Relaxed crystal structures

LaBi8Fe7(BO3)16 (R-3), relaxed in r2SCAN+U:
{"group": "R-3", "cell": {"a": 9.772, "c": 32.341}, "sites": [["La", "3a", 0, 0, 0], ["Fe", "3b", 0, 0, 0.5], ["Fe", "9e", 0.5, 0, 0], ["Fe", "9d", 0.5, 0, 0.5], ["Bi", "6c", 0, 0, 0.2491], ["Bi", "18f", 0.1695, 0.8279, 0.086], ["B", "6c", 0, 0, 0.1331], ["B", "6c", 0, 0, 0.6284], ["B", "18f", 0.3436, 0.1681, 0.0393], ["B", "18f", 0.3339, 0.1698, 0.5365], ["O", "18f", 0.2003, 0.0378, 0.0488], ["O", "18f", 0.6921, 0.0373, 0.0332], ["O", "18f", 0.1804, 0.5404, 0.04], ["O", "18f", 0.6782, 0.5222, 0.0373], ["O", "18f", 0.1831, 0.0446, 0.5361], ["O", "18f", 0.6786, 0.0356, 0.5393], ["O", "18f", 0.1873, 0.5312, 0.5341], ["O", "18f", 0.6837, 0.5408, 0.5384]]}

PrBi8Fe7(BO3)16 (R-3), relaxed in r2SCAN+U:
{"group": "R-3", "cell": {"a": 9.778, "c": 32.259}, "sites": [["Pr", "3a", 0, 0, 0], ["Fe", "3b", 0, 0, 0.5], ["Fe", "9e", 0.5, 0, 0], ["Fe", "9d", 0.5, 0, 0.5], ["Bi", "6c", 0, 0, 0.2492], ["Bi", "18f", 0.1694, 0.828, 0.0858], ["B", "6c", 0, 0, 0.1328], ["B", "6c", 0, 0, 0.6286], ["B", "18f", 0.3435, 0.168, 0.0392], ["B", "18f", 0.334, 0.1698, 0.5365], ["O", "18f", 0.1999, 0.0371, 0.0479], ["O", "18f", 0.6913, 0.0376, 0.0338], ["O", "18f", 0.1807, 0.5402, 0.0398], ["O", "18f", 0.6783, 0.5224, 0.0373], ["O", "18f", 0.1832, 0.0447, 0.5362], ["O", "18f", 0.6786, 0.0359, 0.5393], ["O", "18f", 0.187, 0.5317, 0.5345], ["O", "18f", 0.6839, 0.5407, 0.5383]]}

LaBi8Fe7(BO3)16 (P-1), relaxed in r2SCAN+U:
{"group": "P-1", "cell": {"a": 9.759, "b": 9.757, "c": 11.15, "alpha": 77.35, "beta": 90.07, "gamma": 119.93}, "sites": [["La", "1a", 0, 0, 0], ["Fe", "1d", 0.5, 0, 0], ["Fe", "1c", 0, 0.5, 0], ["Fe", "1e", 0.5, 0.5, 0], ["Fe", "2i", 0.2493, 0.0069, 0.4997], ["Fe", "2i", 0.2438, 0.4936, 0.5109], ["Bi", "2i", 0.1315, 0.2579, 0.2586], ["Bi", "2i", 0.624, 0.2483, 0.2521], ["Bi", "2i", 0.129, 0.7413, 0.2584], ["Bi", "2i", 0.6113, 0.7449, 0.2571], ["B", "2i", 0.3226, 0.1268, 0.1177], ["B", "2i", 0.8159, 0.1389, 0.1182], ["B", "2i", 0.315, 0.6284, 0.1145], ["B", "2i", 0.8031, 0.6185, 0.1179], ["B", "2i", 0.5706, 0.1339, 0.6003], ["B", "2i", 0.0633, 0.1281, 0.6098], ["B", "2i", 0.5629, 0.6251, 0.6096], ["B", "2i", 0.0635, 0.6348, 0.6097], ["O", "2i", 0.175, 0.9862, 0.1474], ["O", "2i", 0.6803, 0.0077, 0.0978], ["O", "2i", 0.1596, 0.5045, 0.1195], ["O", "2i", 0.6596, 0.483, 0.1125], ["O", "2i", 0.4173, 0.0055, 0.6081], ["O", "2i", 0.918, 0.9922, 0.6089], ["O", "2i", 0.409, 0.4933, 0.625], ["O", "2i", 0.9147, 0.5112, 0.6022], ["O", "2i", 0.9423, 0.1173, 0.1468], ["O", "2i", 0.4583, 0.1175, 0.1113], ["O", "2i", 0.9467, 0.6279, 0.0979], ["O", "2i", 0.4367, 0.5941, 0.1211], ["O", "2i", 0.2001, 0.1199, 0.6096], ["O", "2i", 0.6973, 0.1068, 0.612], ["O", "2i", 0.1857, 0.6027, 0.6231], ["O", "2i", 0.6891, 0.6022, 0.6001], ["O", "2i", 0.8061, 0.7512, 0.1451], ["O", "2i", 0.3472, 0.7813, 0.121], ["O", "2i", 0.8272, 0.2866, 0.1134], ["O", "2i", 0.3268, 0.2727, 0.0982], ["O", "2i", 0.0861, 0.7847, 0.6163], ["O", "2i", 0.589, 0.7751, 0.6172], ["O", "2i", 0.0715, 0.2716, 0.615], ["O", "2i", 0.596, 0.2865, 0.5934]]}

LaBi8Fe7(BO3)16 (P-1), relaxed in r2SCAN+U:
{"group": "P-1", "cell": {"a": 9.742, "b": 9.204, "c": 11.177, "alpha": 112.17, "beta": 90.01, "gamma": 74.65}, "sites": [["La", "1a", 0, 0, 0], ["Fe", "1d", 0.5, 0, 0], ["Fe", "2i", 0.1235, 0.4977, 0.2421], ["Fe", "2i", 0.2455, 0.0046, 0.5027], ["Fe", "2i", 0.3768, 0.5077, 0.7479], ["Bi", "2i", 0.942, 0.255, 0.3869], ["Bi", "2i", 0.197, 0.2451, 0.8655], ["Bi", "2i", 0.4338, 0.2592, 0.3823], ["Bi", "2i", 0.6784, 0.2576, 0.8685], ["B", "2i", 0.2295, 0.1274, 0.1798], ["B", "2i", 0.3344, 0.629, 0.4248], ["B", "2i", 0.4691, 0.1336, 0.6707], ["B", "2i", 0.5943, 0.6362, 0.9314], ["B", "2i", 0.7133, 0.1348, 0.1866], ["B", "2i", 0.8421, 0.6229, 0.4207], ["B", "2i", 0.9644, 0.1328, 0.6708], ["B", "2i", 0.0952, 0.6184, 0.9311], ["O", "2i", 0.1868, 0.9867, 0.1423], ["O", "2i", 0.2835, 0.4965, 0.3608], ["O", "2i", 0.4122, 0.0039, 0.6155], ["O", "2i", 0.5327, 0.5163, 0.8632], ["O", "2i", 0.6789, 0.0073, 0.0929], ["O", "2i", 0.7807, 0.4965, 0.3706], ["O", "2i", 0.9204, 0.9962, 0.6052], ["O", "2i", 0.053, 0.4816, 0.8604], ["O", "2i", 0.8556, 0.112, 0.2067], ["O", "2i", 0.9877, 0.5921, 0.4031], ["O", "2i", 0.1081, 0.1217, 0.6656], ["O", "2i", 0.2307, 0.6288, 0.9113], ["O", "2i", 0.3722, 0.1211, 0.1735], ["O", "2i", 0.4791, 0.608, 0.4176], ["O", "2i", 0.6161, 0.1074, 0.6646], ["O", "2i", 0.7422, 0.5992, 0.9253], ["O", "2i", 0.0003, 0.7513, 0.0255], ["O", "2i", 0.1221, 0.2721, 0.226], ["O", "2i", 0.2417, 0.7784, 0.5049], ["O", "2i", 0.3807, 0.2873, 0.7429], ["O", "2i", 0.5112, 0.7863, 0.0181], ["O", "2i", 0.6131, 0.2792, 0.26], ["O", "2i", 0.7592, 0.7763, 0.5032], ["O", "2i", 0.8656, 0.2782, 0.7456]]}

LaBi7Fe6(BO3)14 (R-3), relaxed in r2SCAN+U:
{"group": "R-3", "cell": {"a": 12.881, "c": 16.28}, "sites": [["La", "3a", 0, 0, 0], ["Fe", "18f", 0.4303, 0.1443, 0.0036], ["Bi", "3b", 0, 0, 0.5], ["Bi", "18f", 0.1868, 0.9435, 0.1712], ["B", "6c", 0, 0, 0.264], ["B", "18f", 0.2475, 0.1968, 0.0772], ["B", "18f", 0.0952, 0.4767, 0.0747], ["O", "18f", 0.1617, 0.0825, 0.0989], ["O", "18f", 0.5812, 0.2143, 0.0706], ["O", "18f", -0.0013, 0.3624, 0.0853], ["O", "18f", 0.4287, 0.5023, 0.0701], ["O", "18f", 0.8639, 0.6322, 0.0775], ["O", "18f", 0.2864, 0.789, 0.0781], ["O", "18f", 0.7254, 0.9335, 0.0574]]}

CeBi8Fe7(BO3)16 (P-1), relaxed in r2SCAN+U:
{"group": "P-1", "cell": {"a": 9.763, "b": 9.202, "c": 11.114, "alpha": 111.81, "beta": 90.04, "gamma": 74.57}, "sites": [["Ce", "1a", 0, 0, 0], ["Fe", "1d", 0.5, 0, 0], ["Fe", "2i", 0.1247, 0.4981, 0.2441], ["Fe", "2i", 0.2462, 0.0034, 0.5024], ["Fe", "2i", 0.3765, 0.5057, 0.7479], ["Bi", "2i", 0.9418, 0.2549, 0.3871], ["Bi", "2i", 0.197, 0.2465, 0.8659], ["Bi", "2i", 0.4344, 0.2566, 0.3817], ["Bi", "2i", 0.6788, 0.2581, 0.869], ["B", "2i", 0.2282, 0.1285, 0.1795], ["B", "2i", 0.3359, 0.6294, 0.4257], ["B", "2i", 0.4699, 0.1318, 0.672], ["B", "2i", 0.5938, 0.6348, 0.9295], ["B", "2i", 0.7125, 0.1353, 0.1849], ["B", "2i", 0.8417, 0.6242, 0.4215], ["B", "2i", 0.9654, 0.1319, 0.6726], ["B", "2i", 0.0948, 0.6184, 0.9294], ["O", "2i", 0.1838, 0.9887, 0.1347], ["O", "2i", 0.2846, 0.4978, 0.362], ["O", "2i", 0.4136, 0.0025, 0.6163], ["O", "2i", 0.534, 0.5122, 0.8635], ["O", "2i", 0.6747, 0.0054, 0.0986], ["O", "2i", 0.7823, 0.4972, 0.3684], ["O", "2i", 0.9204, 0.9965, 0.6077], ["O", "2i", 0.0497, 0.4839, 0.8608], ["O", "2i", 0.8562, 0.1148, 0.1989], ["O", "2i", 0.9873, 0.5952, 0.4056], ["O", "2i", 0.1092, 0.1193, 0.6679], ["O", "2i", 0.2333, 0.6205, 0.9128], ["O", "2i", 0.3712, 0.1185, 0.1726], ["O", "2i", 0.4804, 0.6089, 0.4174], ["O", "2i", 0.6162, 0.1069, 0.666], ["O", "2i", 0.7409, 0.6009, 0.9226], ["O", "2i", -0.0004, 0.7559, 0.0197], ["O", "2i", 0.124, 0.2745, 0.2335], ["O", "2i", 0.2437, 0.778, 0.5061], ["O", "2i", 0.3808, 0.2847, 0.7446], ["O", "2i", 0.5089, 0.7842, 0.0144], ["O", "2i", 0.614, 0.2803, 0.2579], ["O", "2i", 0.7579, 0.776, 0.5039], ["O", "2i", 0.8673, 0.2779, 0.7468]]}

LaBi8Fe7(BO3)16 (P-1), relaxed in r2SCAN+U:
{"group": "P-1", "cell": {"a": 9.202, "b": 9.195, "c": 12.191, "alpha": 76.19, "beta": 63.16, "gamma": 89.03}, "sites": [["La", "1a", 0, 0, 0], ["Fe", "1b", 0, 0, 0.5], ["Fe", "2i", 0.4942, 0.2459, 0.1265], ["Fe", "2i", -0.0014, 0.4986, 0.2473], ["Fe", "2i", 0.5034, 0.7493, 0.377], ["Bi", "2i", 0.2543, 0.3828, 0.4306], ["Bi", "2i", 0.2553, 0.8691, 0.6784], ["Bi", "2i", 0.2622, 0.3745, 0.9397], ["Bi", "2i", 0.2443, 0.8695, 0.1998], ["B", "2i", 0.1285, 0.197, 0.2364], ["B", "2i", 0.6335, 0.4483, 0.3463], ["B", "2i", 0.1302, 0.6919, 0.4804], ["B", "2i", 0.6285, 0.9467, 0.5986], ["B", "2i", 0.1355, 0.1991, 0.7157], ["B", "2i", 0.6292, 0.4418, 0.8547], ["B", "2i", 0.1342, 0.682, 0.9729], ["B", "2i", 0.6161, 0.945, 0.103], ["O", "2i", 0.2515, 0.0103, 0.0158], ["O", "2i", 0.7188, 0.2372, 0.1157], ["O", "2i", 0.2183, 0.5143, 0.2483], ["O", "2i", 0.7187, 0.736, 0.388], ["O", "2i", 0.2204, -0.0008, 0.5059], ["O", "2i", 0.7168, 0.254, 0.6195], ["O", "2i", 0.2177, 0.5108, 0.7619], ["O", "2i", 0.7272, 0.7428, 0.8697], ["O", "2i", 0.0056, 0.2548, 0.0193], ["O", "2i", 0.4927, 0.4634, 0.1263], ["O", "2i", -0.0072, 0.7196, 0.2323], ["O", "2i", 0.5008, 0.9685, 0.3857], ["O", "2i", -0.0004, 0.224, 0.5083], ["O", "2i", 0.4953, 0.4664, 0.6398], ["O", "2i", 0.0075, 0.7259, 0.735], ["O", "2i", 0.5222, 0.9797, 0.8651], ["O", "2i", 0.8907, 0.9534, 0.2283], ["O", "2i", 0.3945, 0.1949, 0.3224], ["O", "2i", 0.8944, 0.4512, 0.4412], ["O", "2i", 0.3902, 0.6856, 0.5663], ["O", "2i", 0.8808, 0.9442, 0.6889], ["O", "2i", 0.3721, 0.1786, 0.814], ["O", "2i", 0.8747, 0.4579, 0.9495], ["O", "2i", 0.4091, 0.7047, 0.07]]}

LaBi7Fe6(BO3)14 (R-3), relaxed in HSE06:
{"group": "R-3", "cell": {"a": 12.858, "c": 16.323}, "sites": [["La", "3a", 0, 0, 0], ["Fe", "18f", 0.4304, 0.1436, 0.0029], ["Bi", "3b", 0, 0, 0.5], ["Bi", "18f", 0.1873, 0.945, 0.1719], ["B", "6c", 0, 0, 0.2639], ["B", "18f", 0.248, 0.1971, 0.0772], ["B", "18f", 0.0953, 0.4765, 0.0743], ["O", "18f", 0.1622, 0.0822, 0.0976], ["O", "18f", 0.5807, 0.2144, 0.071], ["O", "18f", -0.0009, 0.3621, 0.0842], ["O", "18f", 0.4291, 0.5025, 0.0701], ["O", "18f", 0.8632, 0.6318, 0.0775], ["O", "18f", 0.2867, 0.7886, 0.0777], ["O", "18f", 0.724, 0.9336, 0.0587]]}

BiFe(BO3)2 (R-3), relaxed in HSE06:
{"group": "R-3", "cell": {"a": 4.857, "c": 15.877}, "sites": [["Bi", "3a", 0, 0, 0], ["Fe", "3b", 0, 0, 0.5], ["B", "6c", 0, 0, 0.2397], ["O", "18f", 0.0326, 0.4064, 0.9088]]}

PrBi8Fe7(BO3)16 (R3), relaxed in r2SCAN+U:
{"group": "R3", "cell": {"a": 9.791, "c": 32.178}, "sites": [["Bi", "3a", 0, 0, 0.006], ["Pr", "3a", 0, 0, 0.2537], ["Bi", "3a", 0, 0, 0.7561], ["Fe", "3a", 0, 0, 0.5065], ["Fe", "9b", 0.5027, 0.0003, 0.0058], ["Fe", "9b", 0.4998, -0.0003, 0.505], ["Bi", "9b", 0.1687, 0.8261, 0.0911], ["Bi", "9b", 0.8312, 0.1703, 0.9204], ["B", "3a", 0, 0, 0.1369], ["B", "3a", 0, 0, 0.8727], ["B", "3a", 0, 0, 0.6345], ["B", "3a", 0, 0, 0.3771], ["B", "9b", 0.3434, 0.1665, 0.0445], ["B", "9b", 0.6573, 0.8304, 0.9674], ["B", "9b", 0.3339, 0.1683, 0.5419], ["B", "9b", 0.6665, 0.8306, 0.4692], ["O", "9b", 0.1997, 0.0331, 0.0516], ["O", "9b", 0.8027, 0.9607, 0.9594], ["O", "9b", 0.692, 0.0396, 0.0407], ["O", "9b", 0.3142, 0.9623, 0.9701], ["O", "9b", 0.1802, 0.5417, 0.0456], ["O", "9b", 0.8175, 0.4624, 0.9664], ["O", "9b", 0.6773, 0.5224, 0.0429], ["O", "9b", 0.3195, 0.4739, 0.9698], ["O", "9b", 0.1829, 0.0438, 0.5431], ["O", "9b", 0.8169, 0.9561, 0.4703], ["O", "9b", 0.6793, 0.0392, 0.5452], ["O", "9b", 0.3205, 0.9637, 0.466], ["O", "9b", 0.1863, 0.5331, 0.5401], ["O", "9b", 0.8135, 0.4673, 0.4697], ["O", "9b", 0.6834, 0.5404, 0.5423], ["O", "9b", 0.3158, 0.4587, 0.4674]]}

PrBi8Fe7(BO3)16 (P1), relaxed in r2SCAN+U:
{"group": "P1", "cell": {"a": 12.117, "b": 12.125, "c": 12.126, "alpha": 47.54, "beta": 47.62, "gamma": 47.58}, "sites": [["Bi", "1a", 0.026, 0.988, 0.001], ["Pr", "1a", 0.2909, 0.7121, 0.2637], ["Bi", "1a", 0.2948, 0.2385, 0.7363], ["Bi", "1a", 0.7776, 0.2492, 0.2449], ["Bi", "1a", 0.7826, 0.236, 0.7355], ["Bi", "1a", 0.7785, 0.735, 0.2421], ["Bi", "1a", 0.2858, 0.7333, 0.7398], ["Bi", "1a", 0.2788, 0.234, 0.2475], ["Bi", "1a", 0.7759, 0.7359, 0.7519], ["Fe", "1a", 0.528, 0.492, 0.4971], ["Fe", "1a", 0.5383, 0.4782, -0.0105], ["Fe", "1a", 0.0322, 0.4912, 0.4889], ["Fe", "1a", 0.5351, -0.0164, 0.4966], ["Fe", "1a", 0.5352, -0.0124, -0.0115], ["Fe", "1a", 0.0329, 0.4808, -0.0029], ["Fe", "1a", 0.0345, -0.0133, 0.4906], ["B", "1a", 0.168, 0.1125, 0.1274], ["B", "1a", 0.9042, 0.8482, 0.8595], ["B", "1a", 0.6644, 0.6131, 0.6198], ["B", "1a", 0.4095, 0.3549, 0.3599], ["B", "1a", 0.4101, 0.8454, 0.8664], ["B", "1a", 0.9085, 0.3656, 0.851], ["B", "1a", 0.8976, 0.8596, 0.3793], ["B", "1a", 0.6499, 0.1155, 0.1248], ["B", "1a", 0.1677, 0.6024, 0.1215], ["B", "1a", 0.1704, 0.1202, 0.6149], ["B", "1a", 0.8991, 0.3602, 0.3625], ["B", "1a", 0.4016, 0.8622, 0.361], ["B", "1a", 0.4047, 0.3542, 0.8655], ["B", "1a", 0.1547, 0.6152, 0.6346], ["B", "1a", 0.6668, 0.1221, 0.6163], ["B", "1a", 0.6551, 0.623, 0.1237], ["O", "1a", 0.2708, 0.859, 0.0056], ["O", "1a", 0.0504, 0.2294, 0.8678], ["O", "1a", 0.9191, 0.0006, 0.2478], ["O", "1a", 0.7825, 0.0907, 0.9859], ["O", "1a", 1.0313, 0.7413, 0.0962], ["O", "1a", 0.1491, 0.9832, 0.7566], ["O", "1a", 0.7641, 0.3592, 0.9838], ["O", "1a", 1.0297, 0.7149, 0.3718], ["O", "1a", 0.4198, 0.9802, 0.7207], ["O", "1a", 0.3155, 0.5915, -0.0103], ["O", "1a", 0.0391, 0.2677, 0.6057], ["O", "1a", 0.6548, -0.014, 0.2721], ["O", "1a", 0.2577, 0.3989, 0.4819], ["O", "1a", 0.5331, 0.2032, 0.397], ["O", "1a", 0.4406, 0.4764, 0.2054], ["O", "1a", 0.8134, 0.5921, 0.4884], ["O", "1a", 0.5335, 0.7629, 0.5988], ["O", "1a", 0.6421, 0.4808, 0.7679], ["O", "1a", 0.7506, 0.8665, 0.5124], ["O", "1a", 0.5431, 0.697, 0.8775], ["O", "1a", 0.9173, 0.5021, 0.7061], ["O", "1a", 0.3192, 0.1032, 0.484], ["O", "1a", 0.5183, 0.2636, 0.1124], ["O", "1a", 0.1527, 0.4761, 0.2735], ["O", "1a", 0.7478, 0.3879, 0.4864], ["O", "1a", 0.5263, 0.7105, 0.3879], ["O", "1a", 0.4243, 0.4859, 0.7182], ["O", "1a", 0.306, 0.5963, 0.5103], ["O", "1a", 0.5392, 0.2723, 0.5958], ["O", "1a", 0.6104, 0.5075, 0.2791], ["O", "1a", 0.2522, 0.8902, 0.4898], ["O", "1a", 0.5392, 0.207, 0.8821], ["O", "1a", 0.9269, 0.4894, 0.2126], ["O", "1a", 0.8143, 0.0996, 0.4837], ["O", "1a", 0.5334, 0.7751, 0.0847], ["O", "1a", 0.1315, 0.4813, 0.7801], ["O", "1a", 0.757, 0.8625, -0.0075], ["O", "1a", 0.038, 0.7011, 0.8741], ["O", "1a", 0.9207, -0.0171, 0.7137], ["O", "1a", 0.3117, 0.1024, 0.9887], ["O", "1a", 1.0316, 0.2581, 0.1158], ["O", "1a", 0.1605, 0.9773, 0.2725], ["O", "1a", 0.2563, 0.3723, 0.9964], ["O", "1a", 1.0249, 0.2096, 0.3918], ["O", "1a", 0.4329, 0.9882, 0.2097], ["O", "1a", 0.8095, 0.5787, 0.0074], ["O", "1a", 0.0271, 0.7645, 0.602], ["O", "1a", 0.6417, -0.0069, 0.7648]]}
